Relaxed structures: amorphous Al60Hf40 oxynitride with 23% N

A learned potential made each cell by melting and quenching, and DFT then relaxed it at 0 K.

A cell of the glass, with its volume free (Al24Hf16N14O47), relaxed in r2SCAN+rVV10:
101
Lattice="10.7564 0 0 0 10.7564 0 0 0 10.7564" pbc="T T T"
O 0.372 3.035 0.026
Al 8.767 10.693 0.187
Al 3.722 8.131 0.447
O 0.365 6.236 0.591
O 1.989 0.618 0.715
O 10.185 9.659 0.939
Al 3.701 0.101 0.962
O 9.157 1.412 1.044
Hf 1.926 2.635 1.071
O 3.107 6.601 1.102
O 7.1 10.224 1.088
Hf 7.025 4.287 1.465
O 5.092 4.399 1.593
O 4.399 1.585 1.72
N 3.996 9.32 1.75
O 9.366 4.181 1.781
Al 1.412 6.402 1.995
O 2.158 4.533 2.113
Al 3.777 5.28 2.089
O 6.279 7.87 2.622
O 1.494 8.105 2.592
N 7.213 2.595 2.666
Al 6.963 9.502 2.657
Hf 9.17 2.26 2.783
O 7.669 5.613 2.912
Hf 10.721 9.55 2.932
O 1.469 2.345 3.098
Al 2.916 9.131 3.158
Al 9.429 5.152 3.349
O 8.556 8.903 3.299
O 0.52 5.791 3.446
Hf 5.704 1.61 3.457
O 1.845 10.501 3.462
O 9.882 0.507 3.552
O 4.076 5.964 3.694
Al 7.715 7.232 3.722
Al 1.131 4.022 3.821
Al 5.1 7.408 3.862
O 10.128 3.662 4.073
N 6.532 10.546 4.177
Al 2.234 1.264 4.285
O 9.186 6.549 4.45
O 3.944 1.47 4.639
N 4.001 8.72 4.584
N 10.734 9.059 4.932
O 2.391 4.029 5.028
O 5.983 2.858 5.099
N 6.471 7.385 5.135
Hf 8.731 10.594 5.136
Al 3.368 5.412 5.304
O 8.438 1.76 5.361
Hf 0.103 7.067 5.356
O 2.2 6.744 5.629
Hf 5.815 9.332 5.782
O 1.63 0.969 5.94
Al 3.057 8.192 6.039
Al 7.501 3.029 6.107
Al 0.812 10.136 6.154
O 10.743 5.291 6.378
O 4.726 5.567 6.416
Al 6.496 6 6.353
Hf 4.851 1.926 6.521
O 7.596 9.673 6.647
N 7.8 4.721 6.796
O 10.001 10.609 6.815
O 9.477 7.553 6.974
O 2.039 9.209 6.998
O 4.78 10.735 7.038
Al 9.254 5.797 7.313
O 4.345 8.22 7.263
O 6.502 2.428 7.535
Al 1.863 1.73 7.562
O 3.424 2.701 7.644
Al 0.837 4.659 7.805
O 6.634 6.709 7.991
N 0.694 2.903 8.087
Hf 9.1 9.364 8.118
Hf 4.818 6.654 8.547
N 2.4 5.549 8.61
Hf 3.705 9.811 8.604
O 2.099 0.354 8.705
N 10.336 5.686 8.841
Al 3.379 4.008 8.931
Hf 7.033 4.039 9.005
O 5.017 4.668 9.04
O 10.733 8.569 9.114
Al 10.288 2.179 9.274
O 8.906 3.241 9.296
N 9.938 0.377 9.425
Hf 1.038 6.871 9.573
O 7.737 9.72 9.582
N 4.987 8.276 9.875
O 2.376 8.645 10.029
N 4.726 0.264 10.112
Hf 0.767 10.182 10.162
O 3.385 2.992 10.417
Al 6.132 9.704 10.384
O 6.432 2.84 10.542
N 7.723 5.256 10.501
Hf 9.651 4.73 10.561
Al 4.931 2.059 10.755

A cell of the glass, with its volume free (Al24Hf16N14O47), relaxed in r2SCAN+rVV10:
101
Lattice="10.6047 0 0 0 10.6047 0 0 0 10.6047" pbc="T T T"
N 9.976 5.606 0.158
O 8.878 0.192 0.271
O 5.009 6.068 0.436
Al 6.117 2.314 0.46
O 6.043 0.546 0.653
N 7.784 3.075 0.709
Al 5.244 9.393 0.679
Hf 0.953 4.293 0.792
Al 9.217 1.897 0.868
O 1.775 8.181 0.915
Hf 3.178 6.597 1.054
O 8.611 8.184 1.221
Al 6.458 6.583 1.262
O 0.178 2.515 1.624
O 3.214 1.838 1.787
O 5.545 3.37 1.809
N 2.644 4.764 1.843
O 3.868 9.782 1.811
O 5.925 8.144 1.889
Hf 9.458 6.541 2.096
Hf 9.41 9.828 2.127
O 0.694 10.513 2.06
Al 7.196 3.838 2.272
O 8.622 1.061 2.532
N 7.456 5.635 2.461
O 0.07 5.038 2.644
Al 4.248 0.504 2.947
Hf 3.903 3.602 2.916
O 10.578 8.212 2.933
Hf 2.071 8.925 2.896
Hf 1.352 1.555 3.052
N 3.483 7.348 3.066
O 5.838 10.236 3.399
Al 5.183 8.417 3.534
O 7.544 2.97 3.737
N 2.662 0.14 3.881
O 4.914 1.91 3.941
Hf 7.345 0.786 4.094
O 8.623 9.723 4.113
Al 7.421 6.084 4.301
N 9.172 6.59 4.302
O 4.407 4.791 4.369
Al 10.535 5.374 4.36
Al 3.222 6.103 4.425
O 2.48 2.842 4.502
O 6.11 7.185 4.622
O 0.372 1.204 4.77
O 1.599 5.451 4.896
N 1.521 8.537 4.993
Hf 10.024 8.355 5.095
Al 8.403 3.407 5.188
O 10.098 3.899 5.214
O 4.561 8.912 5.197
O 7.503 4.852 5.66
Hf 1.735 10.404 5.691
Hf 4.196 2.159 5.824
N 8.265 1.765 5.953
O 5.944 0.506 6.117
O 3.465 6.721 6.101
Al 9.932 1.154 6.239
Hf 1.4 3.739 6.16
Al 5.126 7.427 6.173
Al 1.858 7.441 6.546
N 10.317 10.018 6.543
O 0.06 7.092 6.611
Al 4.749 9.922 6.584
O 3.397 0.474 6.689
O 5.645 2.83 7.041
O 3.107 3.29 7.105
Al 6.921 1.558 7.165
O 0.442 2.182 7.254
Al 7.551 5.394 7.332
O 6.357 6.66 7.332
O 1.371 5.107 7.645
O 4.871 8.558 7.649
O 9.14 5.378 8.092
N 1.721 8.372 8.188
Al 0.049 9.418 8.224
Al 5.266 3.778 8.506
O 6.947 4.281 8.59
O 4.27 5.209 8.631
O 7.228 1.168 8.781
Al 2.607 4.584 8.825
Hf 0.144 6.557 8.771
Al 0.673 1.958 9.04
N 9.633 8.218 9.087
O 0.75 0.168 9.242
Hf 5.472 7.234 9.169
O 9.851 2.731 9.804
N 1.991 3.048 9.813
O 3.442 0.342 9.92
O 4.864 2.731 9.894
Hf 8.594 4.381 9.864
N 6.611 8.918 9.897
Hf 2.307 9.36 9.916
Al 7.302 0.006 10.028
O 1.916 5.807 10.04
Al 8.206 8.002 10.099
O 7.331 6.415 10.222
O 4.04 8.255 10.261
Al 3.314 1.965 10.495

A cell of the glass, with its volume free (Al24Hf16N14O47), relaxed in r2SCAN+rVV10:
101
Lattice="10.6301 0 0 0 10.6301 0 0 0 10.6301" pbc="T T T"
O 3.494 7.605 0.305
Al 4.94 3.69 0.422
Hf 5.313 0.211 0.491
Hf 2.328 1.284 0.519
Al 0.179 6.382 0.588
N 0.597 8.321 0.57
O 3.535 4.716 0.706
O 10.331 0.882 0.882
N 3.356 10.138 0.867
O 7.064 6.262 0.973
O 8.889 2.914 1.235
O 1.194 5.062 1.234
Al 8.449 7.43 1.156
O 5.888 9.089 1.601
O 5.957 3.891 1.85
N 6.441 0.989 1.911
Hf 4.036 8.427 2.159
O 8.629 8.966 2.178
Al 6.112 5.596 2.274
N 9.798 6.594 2.271
O 1.79 1.613 2.387
Hf 2.751 5.467 2.569
Al 7.229 10.068 2.624
Hf 10.248 1.889 2.742
Hf 7.319 2.536 2.673
Hf 0.198 8.27 2.772
N 4.643 6.471 2.872
N 2.152 7.502 3.032
N 8.613 0.919 3.411
Al 10.01 5.299 3.518
O 3.617 9.952 3.484
O 9.088 3.681 3.62
O 0.297 10.279 3.599
O 6.888 5.529 3.84
O 3.374 3.846 3.863
O 1.081 4.971 3.877
Hf 2.141 0.556 4.225
O 6.385 9.668 4.195
O 6.566 3.059 4.585
Al 9.463 10.544 4.65
N 0.746 2.136 4.686
Al 1.784 3.643 4.732
O 0.119 7.759 4.814
Al 7.858 4.436 4.881
Hf 5.458 6.617 4.882
Al 4.712 10.059 4.913
O 9.13 5.721 4.973
O 4.016 1.208 5.069
Hf 2.154 7.916 5.182
O 4.259 8.194 5.2
Hf 4.696 3.113 5.367
O 8.784 9.109 5.4
Al 9.171 7.314 5.669
Al 7.049 9.133 5.784
O 7.084 7.369 5.882
N 2 9.862 5.857
N 4.746 5.164 6.082
O 9.337 0.79 6.239
Al 10.448 2.183 6.268
O 2.594 3.576 6.315
O 5.61 10.032 6.474
O 7.58 4.51 6.671
N 1.979 6.615 6.744
O 10.246 3.779 6.83
Al 3.153 5.295 7.232
O 9.589 6.61 7.352
O 5.188 2.965 7.464
Al 9.11 4.846 7.544
O 0.826 1.583 7.595
O 7.681 9.338 7.717
Al 9.196 10.364 7.665
Al 2.163 2.713 7.849
Hf 1.787 10.354 7.804
Hf 5.939 4.878 7.857
Al 6.004 9.997 8.141
O 3.2 1.281 8.158
Hf 0.715 7.265 8.152
N 10.572 9.274 8.2
O 4.346 6.108 8.433
O 2.704 4.168 8.655
O 7.254 6.261 8.728
Al 4.756 1.865 8.815
O 2.667 8.604 8.771
Al 7.399 7.975 8.947
O 5.641 8.473 9.009
O 9.16 0.783 9.122
O 8.831 4.063 9.192
N 6.01 0.674 9.257
Al 4.118 7.589 9.281
O 1.124 6.016 9.621
O 6.163 4.235 9.849
O 1.388 10.564 9.905
Hf 9.728 2.442 10.118
O 1.093 2.907 10.184
Al 7.763 5.265 10.173
Al 2.026 4.56 10.295
O 8.323 8.627 10.276
Hf 10.046 9.823 10.365
O 9.228 6.267 10.463
N 4.16 2.106 10.618
Al 2.251 8.98 10.57

A cell of the glass, with its volume free (Al24Hf16N14O47), relaxed in r2SCAN+rVV10:
101
Lattice="10.4086 0 0 0 10.4086 0 0 0 10.4086" pbc="T T T"
N 9.675 0.349 0.004
Al 8.441 3.621 0.006
O 1.691 5.258 0.084
O 8.974 7.884 0.131
O 5.037 8.642 0.113
O 4.524 1.18 0.231
Al 8.539 9.464 0.64
N 4.438 3.903 0.99
Al 3.479 8.28 0.961
Al 2.842 1.119 1.184
O 7.249 4.432 1.348
O 2.044 2.769 1.437
N 9.513 3.061 1.483
O 1.209 0.352 1.636
Hf 0.68 4.447 1.624
N 3.845 6.557 1.614
Hf 5.695 10.023 1.638
Al 10.076 1.343 1.681
Al 5.599 5.351 1.693
O 6.811 6.821 1.8
O 0.384 6.588 1.936
N 3.542 9.853 2.002
O 7.788 9.645 2.193
O 6.016 1.411 2.399
Al 3.343 3.56 2.486
Al 8.394 3.946 2.701
O 10.298 9.045 3.146
N 2.048 4.684 3.236
Al 2.95 6.297 3.2
O 9.524 1.064 3.35
O 3.524 1.984 3.424
O 5.013 4.328 3.357
Al 6.857 7.422 3.437
Hf 1.888 9.667 3.409
O 5.769 8.847 3.456
N 9.516 5.107 3.694
Al 8.772 9.83 3.677
N 1.921 7.694 3.841
Hf 10.317 7.132 3.921
Hf 5.727 2.424 4.004
N 7.621 3.163 4.177
O 8.294 8.042 4.303
O 6.625 6.032 4.49
Al 0.694 4.517 4.568
O 0.718 2.789 4.832
O 3.974 6.452 4.777
Al 5.201 9.548 4.948
O 1.365 0.241 5.135
Al 5.049 5.076 5.077
O 3.518 9.364 5.062
O 8.119 0.194 5.199
Hf 2.569 2.132 5.201
Hf 9.136 2.054 5.19
O 5.527 0.863 5.333
Al 7.906 4.87 5.286
Al 2.947 7.744 5.364
O 0.957 5.869 5.629
N 3.766 3.692 5.688
O 10.052 8.564 6.033
O 9.168 3.825 6.229
O 6.299 4.392 6.211
O 6.201 8.946 6.311
Al 6.872 0.401 6.528
O 8.56 6.132 6.53
Hf 8.174 8.06 6.519
Al 0.429 10.032 6.528
O 10.072 1.193 6.967
O 2.391 7.594 6.994
O 7.48 2.039 7.113
O 2.676 1.629 7.219
Al 1.715 5.903 7.274
Al 3.397 3.822 7.485
Al 6.471 3.501 7.699
N 1.322 3.943 7.711
O 8.065 9.809 7.737
Hf 9.554 4.843 7.966
O 5.916 0.518 8.144
O 3.323 5.508 8.123
O 1.078 9.832 8.171
Hf 0.871 2.123 8.326
O 0.37 6.5 8.287
O 3.949 9.407 8.256
Al 2.38 8.638 8.383
O 7.234 7.44 8.478
Hf 4.007 1.043 8.602
N 4.804 3.05 8.555
O 7.56 4.505 8.733
Hf 5.963 8.961 8.746
Hf 8.168 1.044 8.943
O 9.48 2.771 9.038
O 2.146 1.085 9.775
O 7.113 2.342 10.109
O 5.622 5.86 10.115
N 9.386 5.262 10.191
Hf 3.703 5.367 10.198
Hf 7.561 6.322 10.232
N 1.949 8.398 10.194
O 7.065 10.007 10.206
Al 1.002 10.079 10.166
Hf 0.338 6.868 10.344
Al 5.401 2.753 10.4

A cell of the glass, with its volume free (Al24Hf16N14O47), relaxed in r2SCAN+rVV10:
101
Lattice="10.4936 0 0 0 10.4936 0 0 0 10.4936" pbc="T T T"
O 9.943 2.551 0.107
O 1.55 4.908 0.362
Al 6.191 8.103 0.385
O 9.783 7.681 0.516
Al 6.806 0.57 0.74
Al 2.719 10.437 0.777
Hf 9.936 0.771 0.991
O 6.024 2.162 1.072
O 5.162 4.503 1.123
N 1.493 1.292 1.164
Hf 8.549 6.201 1.408
Al 0.656 8.505 1.393
O 7.986 4.234 1.479
O 6.269 9.515 1.468
N 6.626 6.895 1.763
O 2.364 9.024 1.801
O 3.832 0.821 1.879
O 8.128 0.89 2.041
O 2.948 3.405 2.035
Al 2.112 5.047 2.029
Al 5.146 5.89 2.165
O 3.422 6.157 2.242
O 0.998 6.988 2.335
O 10.406 9.75 2.467
Al 2.44 1.833 2.703
Hf 5.131 2.985 2.652
Al 2.728 7.588 3.043
O 9.18 5.794 3.245
O 4.411 8.269 3.153
Hf 6.574 8.369 3.324
O 1.107 4.652 3.407
Hf 4.179 10.209 3.524
O 8.476 8.314 3.576
Al 7.431 0.868 3.657
O 5.493 4.915 3.664
Hf 7.953 4.106 3.863
Al 0.365 6.263 3.909
N 6.625 2.461 3.97
Al 9.679 9.449 4.037
O 1.368 1.718 4.084
O 4.017 1.885 4.083
N 6.044 10.232 4.356
Al 0.729 3.337 4.513
O 8.842 0.371 4.632
N 9.442 3.119 4.624
N 1.99 7.064 4.737
O 5.942 7.387 4.958
N 2.979 9.86 5.084
O 10.439 8.76 5.503
O 10.482 5.846 5.633
Al 9.043 1.722 5.742
N 7.435 4.784 5.809
Hf 5.544 5.577 5.758
Hf 5.495 1.624 5.86
Al 1.892 8.566 5.875
Hf 1.962 0.955 6.046
Al 1.858 5.616 6.038
N 1.611 3.664 6.098
O 3.637 5.277 6.337
Hf 4.971 8.736 6.296
Al 9.013 5.421 6.419
N 7.498 1.86 6.724
O 10.479 1.554 6.753
N 3.581 1.571 7.025
O 5.433 3.476 6.974
Al 9.541 8.366 6.987
O 3.193 8.107 7.126
O 8.496 6.928 7.199
Al 0.304 3.2 7.326
O 1.423 9.849 7.267
N 5.574 10.424 7.256
N 5.555 7.08 7.439
Al 7.351 3.626 7.473
Hf 3.293 3.567 7.575
O 9.301 4.087 7.587
O 1.651 5.831 7.876
O 8.632 9.579 7.858
Hf 7.322 0.533 8.287
Al 7.091 6.709 8.342
O 10.441 8.004 8.487
O 1.418 3.133 8.644
Hf 3.784 6.812 8.645
Al 4.27 0.722 8.706
O 6.899 4.983 8.761
Al 1.531 9.189 8.922
O 4.098 4.888 9.034
O 7.439 2.692 9.288
Hf 0.619 6.214 9.51
O 2.986 10.181 9.534
N 3.86 2.418 9.566
Al 9.144 8.865 9.635
O 5.828 0.403 9.7
O 7.538 7.835 9.695
O 2.036 7.642 9.8
Hf 5.532 3.586 9.934
O 9.346 5.315 10.122
O 4.757 7.578 10.141
O 8.353 10.47 10.227
O 0.351 9.755 10.274
Al 8.638 3.672 10.351
Hf 2.047 2.901 10.483

A cell of the glass, with its volume free (Al24Hf16N14O47), relaxed in r2SCAN+rVV10:
101
Lattice="10.6271 0 0 0 10.6271 0 0 0 10.6271" pbc="T T T"
Hf 5.83 5.795 0.012
Al 9.476 6.439 0.394
O 1.504 9.772 0.519
N 2.274 3.652 0.554
Al 1.231 8.051 0.613
Hf 0.015 3.401 0.937
N 5.813 3.85 0.904
O 7.212 9.041 1.001
O 8.78 3.835 1.347
Hf 5.92 0.014 1.369
N 7.4 1.458 1.379
O 7.936 6.418 1.362
Al 9.042 0.552 1.528
Hf 2.669 0.353 1.646
N 10.296 7.571 1.604
O 4.439 1.474 1.661
Hf 3.941 3.386 1.652
N 2.36 7.158 1.705
O 0.003 1.397 1.84
O 5.341 6.635 1.8
O 4.057 9.55 1.782
Al 7.276 3.181 1.922
Al 8.566 8.209 2.047
Hf 3.939 7.723 2.823
O 8.969 9.911 2.853
Al 0.985 7.142 2.976
O 2.297 1.575 3.308
O 0.091 3.611 3.329
Hf 7.001 6.008 3.325
O 6.14 10.309 3.318
O 3.405 4.092 3.397
Al 0.575 1.952 3.459
O 6.802 3.792 3.542
O 7.583 7.939 3.511
O 0.408 8.423 4.096
Al 7.551 9.614 4.094
N 2.261 6.677 4.305
O 10.046 1.071 4.386
N 5.151 6.445 4.377
N 8.764 5.727 4.452
O 4.748 2.051 4.598
Al 3.573 5.439 4.575
Al 10.305 9.922 4.553
Al 3.174 2.83 4.706
Al 9.693 4.161 4.67
N 3.804 9.03 4.726
Al 6.405 2.784 4.992
Hf 5.017 0.091 5.079
O 7.108 1.128 5.246
O 6.414 9.191 5.536
O 8.778 9.812 5.483
Hf 2.013 8.287 5.565
Al 8.84 1.319 5.682
O 1.671 2.417 5.679
O 8.589 3.104 5.694
O 1.144 10.204 5.661
N 3.427 4.298 5.969
O 0.218 4.755 5.98
Hf 5.092 7.685 5.981
Hf 9.517 6.369 6.213
O 6.13 3.512 6.562
Al 1.711 4.051 6.621
Al 1.166 1.011 6.667
Al 7.624 9.191 6.835
O 0.305 7.694 6.889
O 4.675 0.348 6.971
O 10.074 1.313 6.985
O 7.953 7.466 6.968
O 3.308 7.626 7.063
O 5.594 6.159 7.173
Al 7.698 3.593 7.434
O 8.573 5.142 7.523
Hf 4.525 4.472 7.807
Al 7.144 6.131 8.044
O 6.176 8.994 8.077
O 8.453 10.021 8.107
O 2.062 1.206 8.161
N 2.191 4.129 8.379
O 7.945 2.186 8.549
Al 4.995 10.245 8.498
Al 0.183 8.197 8.591
O 0.478 9.944 8.675
Hf 9.601 0.928 8.93
Al 3.275 7.649 8.857
N 6.527 4.461 8.952
O 4.424 2.749 9.076
O 3.525 9.422 9.106
Al 2.582 2.539 9.346
Al 2.023 10.437 9.435
N 4.064 6.046 9.544
N 1.551 7.413 9.507
O 6.954 7.05 9.551
O 9.387 7.681 9.592
Hf 7.709 8.947 9.665
Hf 6.292 2.605 9.844
O 5.883 0.346 9.865
O 10.597 2.315 9.927
Hf 2.061 5.359 9.987
O 2.712 1.12 10.458
O 0.017 5.21 10.577
O 9.087 10.422 10.55
